Relaxed surfaces of Co2WAl (Fm-3m)

Miller indices refer to the conventional cell with roughly a = 5.8 Å. A slab's termination, or an adsorbate's site, needn't be the most stable one. Unless it was free, the lattice is the bulk crystal's, which may come from another functional.

A (110) slab (5 Al, 10 Co and 5 W atoms, net moment 9.2 μB), relaxed in r2SCAN:
20
Lattice="4.1456 0 0 0 5.8628 0 0 0 23.0312" pbc="T T F"
Al 0 2.931 7.263
W 0 0 7.435
Co 2.073 1.384 7.541
Co 2.073 4.478 7.541
Co 0 1.473 9.437
W 2.073 2.931 9.372
Co 0 4.39 9.437
Al 2.073 0 9.499
W 0 0 11.516
Co 2.073 1.483 11.516
Al 0 2.931 11.516
Co 2.073 4.38 11.516
Al 2.073 0 13.532
Co 0 1.473 13.594
Co 0 4.39 13.594
W 2.073 2.931 13.659
Co 2.073 1.384 15.49
Co 2.073 4.478 15.49
W 0 0 15.596
Al 0 2.931 15.769

A (111) slab (8 Al, 16 Co and 8 W atoms, net moment 16.2 μB), relaxed in r2SCAN:
32
Lattice="4.1456 0 0 0 7.1804 0 0 0 28.2795" pbc="T T F"
Al 0 2.342 7.562
Co 0 4.7 8.417
Co 2.073 1.233 8.47
W 0 0.017 9.04
W 2.073 3.59 8.969
Co 2.073 5.996 9.827
Co 0 2.381 10.039
Al 2.073 1.188 10.796
Al 0 4.795 10.769
Co 0 0.007 11.58
Co 2.073 3.577 11.602
W 2.073 5.971 12.405
W 0 2.406 12.465
Co 2.073 1.191 13.296
Co 0 4.79 13.305
Al 0 7.171 14.127
Al 2.073 3.599 14.152
Co 0 2.399 14.983
Co 2.073 5.981 14.974
W 2.073 1.184 15.814
W 0 4.8 15.874
Co 0 0.013 16.678
Co 2.073 3.583 16.7
Al 0 2.402 17.484
Al 2.073 5.975 17.511
Co 2.073 1.209 18.24
Co 0 4.775 18.452
W 2.073 3.573 19.239
W 0 0 19.311
Co 0 2.357 19.809
Co 2.073 6.071 19.863
Al 2.073 1.249 20.718

A (331) slab (16 Al, 32 Co and 16 W atoms, net moment 26.8 μB), relaxed in r2SCAN:
64
Lattice="8.2912 0 0 2.0728 9.0351 0 0 0 25.5001" pbc="T T F"
Al 4.118 2.755 7.52
Co 2.077 1.318 7.937
Co 6.153 1.37 7.927
W 4.136 0.012 8.138
W 2.08 8.999 8.167
Co 8.287 7.639 8.494
Co 4.137 7.676 8.527
Al 2.076 6.153 8.599
Al 6.207 6.173 8.616
Co 4.147 4.732 9.153
Co 8.282 4.719 9.198
W 2.072 3.35 9.299
W 6.208 3.364 9.295
Co 8.28 1.92 9.624
Co 4.158 1.85 9.836
Al 2.062 0.484 10.133
Al 6.232 0.465 10.119
Co 2.065 8.069 10.407
Co 6.223 8.085 10.431
W 4.155 6.645 10.682
W 8.287 6.611 10.677
Co 6.205 5.244 11.094
Co 2.089 5.257 11.056
Al 4.15 3.806 11.411
Al 8.286 3.785 11.401
Co 2.08 2.399 11.713
Co 6.212 2.404 11.72
W 4.15 0.939 12.121
W 8.286 0.966 12.069
Co 4.143 8.556 12.421
Co 8.295 8.557 12.426
Al 2.069 7.138 12.745
Al 6.222 7.128 12.755
Co 4.148 5.71 13.079
Co 8.288 5.709 13.074
W 2.069 4.292 13.379
W 6.224 4.265 13.431
Co 4.139 2.831 13.787
Co 8.298 2.827 13.78
Al 2.068 1.425 14.089
Al 6.224 1.445 14.099
Co 2.086 9.022 14.406
Co 6.202 9.008 14.444
W 4.136 7.621 14.818
W 8.295 7.655 14.823
Co 2.068 6.181 15.069
Co 6.226 6.197 15.093
Al 4.156 4.747 15.367
Al 8.278 4.766 15.381
Co 2.06 3.381 15.664
Co 6.229 3.311 15.876
W 4.147 1.88 16.201
W 8.302 1.867 16.205
Co 2.072 0.499 16.347
Co 6.227 0.512 16.302
Al 2.084 8.093 16.884
Al 6.215 8.113 16.901
Co 4.154 6.59 16.973
Co 8.295 6.627 17.006
W 6.212 5.267 17.333
W 2.082 5.219 17.363
Co 4.142 3.913 17.563
Co 8.357 3.861 17.573
Al 2.101 2.476 17.98

A (211) slab (9 Al, 18 Co and 9 W atoms, net moment 18.9 μB), relaxed in r2SCAN:
36
Lattice="4.1456 0 0 0 10.1546 0 0 0 24.3138" pbc="T T F"
Al 2.073 5.139 7.431
W 2.073 0.029 7.519
Co 2.073 2.576 7.581
Co 2.073 7.633 7.599
Al 0 1.705 8.49
W 0 6.765 8.46
Co 0 9.354 8.53
Co 0 4.311 8.641
W 2.073 3.392 9.692
Co 2.073 0.829 9.796
Co 2.073 5.934 9.832
Al 2.073 8.46 9.797
Co 0 7.587 10.945
Co 0 2.522 10.955
Al 0 5.071 10.961
W 0 10.148 10.961
Al 2.073 1.692 12.157
Co 2.073 4.229 12.164
W 2.073 6.77 12.157
Co 2.073 9.311 12.15
Co 0 0.863 13.359
W 0 3.392 13.353
Co 0 5.953 13.369
Al 0 8.468 13.353
Co 2.073 2.556 14.518
Al 2.073 5.079 14.517
Co 2.073 7.606 14.482
W 2.073 10.147 14.622
Co 0 9.229 15.673
Al 0 1.68 15.824
Co 0 4.185 15.784
W 0 6.775 15.854
Co 2.073 0.809 16.732
Co 2.073 5.907 16.715
W 2.073 3.356 16.795
Al 2.073 8.4 16.883
